Relaxed structures: P-4m2 AlInP2(100) [zincblende (110)] on Fm-3m MgO(100)

3 cells of AlInP2(100) on 8 of MgO(100), with [010] along [001]; the film is strained by +4.6% and −1.9% in the plane and −0.2% along its normal. The learned potential PET-MAD placed the film on the substrate, for up to three pairs of terminations. DFT then relaxed up to 6 Å on each side of the interface, with the rest of the substrate held and the rest of the film rigid, and the same atoms of each slab alone.

The interface (15 Al, 15 In, 72 Mg, 72 O and 30 P atoms), relaxed in r2SCAN+rVV10:
204
Lattice="2.9591 2.9591 0 -11.8363 11.8363 0 0 0 51.2" pbc="T T F"
O 1.477 1.479 6.736
O -1.482 4.438 6.736
O 1.477 4.438 6.736
O -4.441 7.397 6.736
O -1.482 7.397 6.736
O -7.4 10.357 6.736
O -4.441 10.356 6.736
O -7.4 13.316 6.736
Mg -0.003 2.959 6.752
Mg 2.956 2.959 6.752
Mg -2.962 5.918 6.752
Mg -0.003 5.918 6.752
Mg -5.921 8.877 6.752
Mg -2.962 8.877 6.752
Mg -8.88 11.836 6.752
Mg -5.921 11.836 6.752
Mg 1.477 1.479 8.84
Mg -1.482 4.439 8.84
Mg 1.477 4.439 8.84
Mg -4.441 7.397 8.84
Mg -1.482 7.397 8.84
Mg -7.4 10.357 8.84
Mg -4.441 10.357 8.84
Mg -7.4 13.316 8.84
O -0.003 2.958 8.859
O 2.956 2.958 8.859
O -2.962 5.918 8.859
O -0.003 5.918 8.859
O -5.921 8.877 8.859
O -2.962 8.877 8.859
O -8.88 11.836 8.859
O -5.921 11.836 8.859
Mg -0.002 2.959 10.935
Mg 2.957 2.959 10.935
Mg -2.961 5.918 10.935
Mg -0.002 5.918 10.935
Mg -5.92 8.877 10.935
Mg -2.961 8.877 10.935
Mg -8.879 11.836 10.935
Mg -5.92 11.836 10.935
O 1.478 1.479 10.952
O -1.481 4.438 10.952
O 1.478 4.438 10.952
O -4.44 7.397 10.952
O -1.481 7.397 10.952
O -7.4 10.356 10.952
O -4.44 10.356 10.952
O -7.4 13.315 10.952
O 0 0 13.035
Mg -1.479 1.479 13.035
Mg 1.48 1.48 13.035
O -2.959 2.959 13.035
O 0 2.959 13.035
Mg -4.439 4.439 13.035
Mg -1.48 4.439 13.035
O -5.918 5.918 13.035
O -2.959 5.918 13.035
Mg -7.398 7.398 13.035
Mg -4.439 7.398 13.035
O -8.877 8.877 13.035
O -5.918 8.877 13.035
Mg -10.357 10.357 13.035
Mg -7.398 10.357 13.035
O -8.877 11.836 13.035
Mg 0 0 15.127
O -1.479 1.479 15.127
O 1.48 1.48 15.127
Mg -2.959 2.959 15.127
Mg 0 2.959 15.127
O -4.439 4.439 15.127
O -1.48 4.439 15.127
Mg -5.918 5.918 15.127
Mg -2.959 5.918 15.127
O -7.398 7.398 15.127
O -4.439 7.398 15.127
Mg -8.877 8.877 15.127
Mg -5.918 8.877 15.127
O -10.357 10.357 15.127
O -7.398 10.357 15.127
Mg -8.877 11.836 15.127
O 0 0 17.219
Mg -1.479 1.479 17.219
Mg 1.48 1.48 17.219
O -2.959 2.959 17.219
O 0 2.959 17.219
Mg -4.439 4.439 17.219
Mg -1.48 4.439 17.219
O -5.918 5.918 17.219
O -2.959 5.918 17.219
Mg -7.398 7.398 17.219
Mg -4.439 7.398 17.219
O -8.877 8.877 17.219
O -5.918 8.877 17.219
Mg -10.357 10.357 17.219
Mg -7.398 10.357 17.219
O -8.877 11.836 17.219
Mg -0.007 0.007 19.31
O -1.466 1.466 19.312
Mg -2.964 2.964 19.312
Mg -0.002 2.961 19.318
O -4.443 4.442 19.308
O -1.475 4.434 19.3
Mg -5.921 5.92 19.33
Mg -2.965 5.924 19.325
O -7.413 7.412 19.34
O -4.449 7.408 19.32
Mg -8.864 8.864 19.332
Mg -5.919 8.878 19.35
O -10.351 10.351 19.308
O -7.407 10.366 19.344
Mg -8.869 11.828 19.305
O -10.339 13.298 19.317
Mg -10.356 10.356 21.31
Mg -1.483 1.483 21.412
O 0.015 2.945 21.387
O -2.951 2.951 21.375
Mg -4.438 4.438 21.424
Mg -1.486 4.444 21.399
O -5.925 5.924 21.412
O -2.959 5.918 21.398
Mg -4.433 7.392 21.448
O -11.795 11.795 21.437
Mg -10.349 13.308 21.418
Mg -7.398 7.398 21.47
O -8.924 8.923 21.505
O -5.936 8.894 21.45
Mg -7.403 10.362 21.508
O -8.872 11.83 21.49
Mg -2.97 2.969 23.449
O -1.452 4.411 23.441
O -10.339 13.298 23.407
O -1.494 1.494 23.529
Mg -0.008 2.967 23.508
O -4.426 4.426 23.503
Mg -5.89 5.89 23.487
O -4.421 7.38 23.535
O -4.428 10.345 23.547
Mg -0.081 0.08 23.572
Mg -2.938 5.897 23.603
Mg -5.894 8.852 23.634
O -7.455 10.414 23.576
Mg -8.821 8.82 23.651
Mg -8.901 11.86 23.709
O -7.411 13.328 24.366
Al -7.778 13.693 26.159
P -2.135 5.091 26.314
P -10.117 13.073 26.271
P -5.992 8.947 26.367
Al 0.059 5.855 26.981
Al -3.869 9.784 27.003
P -6.755 12.67 28.216
In -7.194 10.15 28.33
In 0.849 2.106 28.42
In -3.14 6.095 28.45
P 1.262 4.653 28.55
P -2.684 8.598 28.593
P -6.059 9.014 30.382
Al -7.574 13.488 30.378
P -2.049 5.004 30.469
Al 0.299 5.616 30.493
Al -3.696 9.61 30.512
P -9.925 12.879 30.464
In 0.784 2.168 32.454
P 1.216 4.699 32.452
In -3.161 6.114 32.454
P -2.729 8.645 32.452
In -7.106 10.059 32.454
P -6.675 12.59 32.452
Al 0.292 5.617 34.448
Al -3.654 9.562 34.448
Al -7.599 13.508 34.448
P -2.054 5.002 34.45
P -6 8.948 34.45
P -9.945 12.893 34.45
In 0.784 2.168 36.447
P 1.216 4.699 36.445
In -3.161 6.114 36.447
P -2.729 8.645 36.445
In -7.106 10.059 36.447
P -6.675 12.59 36.445
P -2.054 5.002 38.443
Al 0.292 5.617 38.441
P -6 8.948 38.443
Al -3.654 9.562 38.441
P -9.945 12.893 38.443
Al -7.599 13.508 38.441
In 0.771 2.178 40.41
P 1.195 4.714 40.447
In -3.174 6.124 40.41
P -2.751 8.659 40.447
In -7.12 10.069 40.41
P -6.696 12.605 40.447
P -2.068 5.019 42.451
Al 0.276 5.634 42.48
P -6.013 8.964 42.451
Al -3.669 9.58 42.48
P -9.959 12.91 42.451
Al -7.614 13.525 42.48
In 0.486 2.459 44.014
In -3.459 6.404 44.014
In -7.405 10.35 44.014
P 1.074 4.832 44.558
P -2.871 8.777 44.558
P -6.816 12.723 44.558

The strained slab of P-4m2 AlInP2(100) [zincblende (110)] alone (15 Al, 15 In and 30 P atoms), relaxed in r2SCAN+rVV10:
60
Lattice="2.9591 2.9591 0 -11.8363 11.8363 0 0 0 32" pbc="T T F"
P -2.137 5.085 6.842
P -6.082 9.031 6.845
P -10.027 12.976 6.843
Al 0.034 5.874 7.481
Al -3.912 9.82 7.483
Al -7.857 13.765 7.483
In 0.792 2.162 8.959
In -3.153 6.108 8.958
In -7.099 10.054 8.96
P 1.233 4.68 9.104
P -2.713 8.626 9.106
P -6.658 12.572 9.106
P -2.071 5.026 11.03
P -6.016 8.972 11.031
P -9.961 12.917 11.031
Al 0.283 5.631 11.082
Al -3.662 9.577 11.082
Al -7.607 13.522 11.084
In 0.785 2.165 13.055
P 1.217 4.696 13.052
In -3.16 6.11 13.055
P -2.728 8.641 13.052
In -7.106 10.056 13.055
P -6.674 12.587 13.052
Al 0.293 5.613 15.048
Al -3.653 9.559 15.048
Al -7.598 13.504 15.048
P -2.054 4.999 15.051
P -5.999 8.944 15.051
P -9.944 12.89 15.051
In 0.785 2.165 17.048
P 1.217 4.696 17.045
In -3.16 6.11 17.048
P -2.728 8.641 17.045
In -7.106 10.056 17.048
P -6.674 12.587 17.045
P -2.054 4.999 19.044
Al 0.293 5.613 19.041
P -5.999 8.944 19.044
Al -3.653 9.559 19.041
P -9.944 12.89 19.044
Al -7.598 13.504 19.041
In 0.772 2.175 21.01
P 1.196 4.71 21.047
In -3.173 6.12 21.01
P -2.75 8.656 21.047
In -7.119 10.065 21.01
P -6.695 12.601 21.047
P -2.067 5.016 23.052
Al 0.277 5.631 23.08
P -6.013 8.961 23.052
Al -3.668 9.576 23.08
P -9.958 12.906 23.052
Al -7.613 13.521 23.08
In 0.487 2.455 24.614
In -3.458 6.401 24.614
In -7.404 10.346 24.614
P 1.075 4.828 25.158
P -2.87 8.774 25.158
P -6.816 12.719 25.158

The interface (15 Al, 15 In, 72 Mg, 72 O and 30 P atoms), relaxed in r2SCAN+rVV10:
204
Lattice="2.9591 2.9591 0 -11.8363 11.8363 0 0 0 51.2" pbc="T T F"
O 1.477 1.479 6.61
Mg -0.003 2.959 6.626
Mg 2.956 2.959 6.626
O -1.482 4.438 6.61
O 1.477 4.438 6.61
Mg -2.962 5.918 6.626
Mg -0.003 5.918 6.626
O -4.441 7.397 6.61
O -1.482 7.397 6.61
Mg -5.921 8.877 6.626
Mg -2.962 8.877 6.626
O -7.4 10.357 6.61
O -4.441 10.356 6.61
Mg -8.88 11.836 6.626
Mg -5.921 11.836 6.626
O -7.4 13.316 6.61
Mg 1.477 1.479 8.714
O -0.003 2.958 8.733
O 2.956 2.958 8.733
Mg -1.482 4.439 8.714
Mg 1.477 4.439 8.714
O -2.962 5.918 8.733
O -0.003 5.918 8.733
Mg -4.441 7.397 8.714
Mg -1.482 7.397 8.714
O -5.921 8.877 8.733
O -2.962 8.877 8.733
Mg -7.4 10.357 8.714
Mg -4.441 10.357 8.714
O -8.88 11.836 8.733
O -5.921 11.836 8.733
Mg -7.4 13.316 8.714
O 1.478 1.479 10.826
Mg -0.002 2.959 10.808
Mg 2.957 2.959 10.808
O -1.481 4.438 10.826
O 1.478 4.438 10.826
Mg -2.961 5.918 10.808
Mg -0.002 5.918 10.808
O -4.44 7.397 10.826
O -1.481 7.397 10.826
Mg -5.92 8.877 10.808
Mg -2.961 8.877 10.808
O -7.4 10.356 10.826
O -4.44 10.356 10.826
Mg -8.879 11.836 10.808
Mg -5.92 11.836 10.808
O -7.4 13.315 10.826
O 0 0 12.909
Mg -1.479 1.479 12.909
Mg 1.48 1.48 12.909
O -2.959 2.959 12.909
O 0 2.959 12.909
Mg -4.439 4.439 12.909
Mg -1.48 4.439 12.909
O -5.918 5.918 12.909
O -2.959 5.918 12.909
Mg -7.398 7.398 12.909
Mg -4.439 7.398 12.909
O -8.877 8.877 12.909
O -5.918 8.877 12.909
Mg -10.357 10.357 12.909
Mg -7.398 10.357 12.909
O -8.877 11.836 12.909
Mg 0 0 15.001
O -1.479 1.479 15.001
O 1.48 1.48 15.001
Mg -2.959 2.959 15.001
Mg 0 2.959 15.001
O -4.439 4.439 15.001
O -1.48 4.439 15.001
Mg -5.918 5.918 15.001
Mg -2.959 5.918 15.001
O -7.398 7.398 15.001
O -4.439 7.398 15.001
Mg -8.877 8.877 15.001
Mg -5.918 8.877 15.001
O -10.357 10.357 15.001
O -7.398 10.357 15.001
Mg -8.877 11.836 15.001
O 0 0 17.093
Mg -1.479 1.479 17.093
Mg 1.48 1.48 17.093
O -2.959 2.959 17.093
O 0 2.959 17.093
Mg -4.439 4.439 17.093
Mg -1.48 4.439 17.093
O -5.918 5.918 17.093
O -2.959 5.918 17.093
Mg -7.398 7.398 17.093
Mg -4.439 7.398 17.093
O -8.877 8.877 17.093
O -5.918 8.877 17.093
Mg -10.357 10.357 17.093
Mg -7.398 10.357 17.093
O -8.877 11.836 17.093
Mg -0.005 0.005 19.186
O -1.483 1.483 19.187
Mg -2.961 2.961 19.201
Mg -0.005 2.964 19.199
O -4.449 4.448 19.209
O -1.487 4.446 19.196
Mg -5.907 5.907 19.2
Mg -2.958 5.917 19.214
O -7.395 7.394 19.186
O -4.445 7.404 19.209
Mg -8.884 8.884 19.183
Mg -5.913 8.872 19.182
O -10.349 10.348 19.188
O -7.387 10.346 19.189
Mg -8.882 11.841 19.191
O -10.356 13.315 19.18
Mg -7.399 7.399 21.211
Mg -1.48 1.48 21.299
Mg 1.474 1.485 21.282
O -2.965 2.965 21.291
O -0.002 2.961 21.284
Mg -4.441 4.441 21.335
Mg -1.476 4.434 21.317
O -2.969 5.928 21.316
O -5.953 5.953 21.344
Mg -4.441 7.399 21.345
O -8.849 8.849 21.298
O -5.917 8.875 21.337
Mg -10.359 10.359 21.286
Mg -7.398 10.357 21.287
O -11.831 11.831 21.26
O -8.87 11.829 21.268
Mg -0.009 0.009 23.318
O -7.391 10.35 23.301
O -10.334 13.293 23.348
O -1.472 1.471 23.387
Mg -2.936 2.936 23.352
O -1.475 4.434 23.43
O -4.479 7.437 23.41
O -1.474 7.391 23.431
Mg -8.924 8.924 23.41
O -10.366 10.366 23.42
Mg -8.877 11.836 23.39
Mg 0.016 2.943 23.482
Mg -2.954 5.913 23.478
Mg -5.937 8.896 23.475
Mg -2.933 8.851 23.471
O -4.46 10.377 23.921
P -7.304 10.257 26.249
In -4.809 10.722 26.235
P 0.671 2.281 26.293
P -3.256 6.208 26.289
In -0.893 6.803 26.783
In -8.758 14.668 26.795
P -3.557 9.468 28.157
Al -0.148 3.099 28.347
Al -4.162 7.114 28.264
P 0.467 5.443 28.367
Al -7.995 10.947 28.354
P -7.403 13.314 28.377
P -3.236 6.187 30.302
In -4.593 10.504 30.277
P 0.754 2.198 30.361
In -0.696 6.606 30.359
P -7.118 10.07 30.379
In -8.555 14.466 30.354
Al -0.178 3.129 32.332
P 0.435 5.474 32.335
Al -4.123 7.074 32.332
P -3.511 9.419 32.335
Al -8.069 11.02 32.332
P -7.456 13.364 32.335
P 0.746 2.211 34.329
P -3.199 6.157 34.329
In -0.672 6.585 34.332
P -7.144 10.102 34.329
In -4.617 10.53 34.332
In -8.563 14.476 34.332
Al -0.178 3.129 36.325
P 0.435 5.474 36.328
Al -4.123 7.074 36.325
P -3.511 9.419 36.328
Al -8.069 11.02 36.325
P -7.456 13.364 36.328
P 0.746 2.211 38.322
P -3.199 6.157 38.322
In -0.672 6.585 38.325
P -7.144 10.102 38.322
In -4.617 10.53 38.325
In -8.563 14.476 38.325
P -2.541 2.542 40.348
Al -0.186 3.146 40.292
P -6.486 6.487 40.348
Al -4.131 7.092 40.292
P -10.431 10.432 40.348
Al -8.077 11.037 40.292
P 0.763 2.196 42.272
P -3.183 6.141 42.272
P -7.128 10.087 42.272
In -0.664 6.582 42.419
In -4.61 10.527 42.419
In -8.555 14.472 42.419
Al -0.437 3.39 43.896
Al -4.382 7.335 43.896
Al -8.328 11.281 43.896
P 0.351 5.561 44.536
P -3.594 9.507 44.536
P -7.54 13.452 44.536

The strained slab of P-4m2 AlInP2(100) [zincblende (110)] alone (15 Al, 15 In and 30 P atoms), relaxed in r2SCAN+rVV10:
60
Lattice="2.9591 2.9591 0 -11.8363 11.8363 0 0 0 32" pbc="T T F"
P 0.366 2.686 6.834
P -3.579 6.632 6.834
P -7.524 10.577 6.834
In -0.217 0.311 7.375
In -4.162 4.256 7.375
In -8.108 8.202 7.375
P -2.777 2.872 8.946
Al -0.424 3.478 8.911
P -6.723 6.818 8.946
Al -4.37 7.424 8.912
P -10.668 10.763 8.946
Al -8.315 11.369 8.911
P 0.482 2.572 10.954
In -3.888 3.984 10.977
P -3.463 6.517 10.954
In -7.834 7.929 10.977
P -7.409 10.463 10.954
In -11.779 11.875 10.977
P -2.772 2.866 12.959
Al -0.426 3.481 12.956
P -6.718 6.812 12.959
Al -4.371 7.426 12.956
P -10.663 10.757 12.959
Al -8.317 11.371 12.956
P 0.499 2.563 14.953
In -3.879 3.978 14.956
P -3.447 6.509 14.953
In -7.824 7.923 14.956
P -7.392 10.454 14.953
In -11.77 11.868 14.956
Al -0.426 3.481 16.949
Al -4.371 7.426 16.949
Al -8.317 11.371 16.949
P -2.772 2.866 16.952
P -6.718 6.812 16.952
P -10.663 10.757 16.952
P 0.499 2.563 18.946
In -3.879 3.978 18.949
P -3.447 6.509 18.946
In -7.824 7.923 18.949
P -7.392 10.454 18.946
In -11.77 11.868 18.949
Al -0.434 3.498 20.916
Al -4.379 7.443 20.916
Al -8.325 11.389 20.916
P -2.789 2.893 20.972
P -6.734 6.839 20.972
P -10.679 10.784 20.972
P 0.515 2.547 22.897
P -3.431 6.493 22.897
P -7.376 10.438 22.897
In -3.871 3.974 23.044
In -7.816 7.92 23.044
In -11.762 11.865 23.044
Al -0.685 3.742 24.52
Al -4.63 7.687 24.52
Al -8.575 11.632 24.52
P -2.856 2.954 25.16
P -6.801 6.899 25.16
P -10.747 10.845 25.16
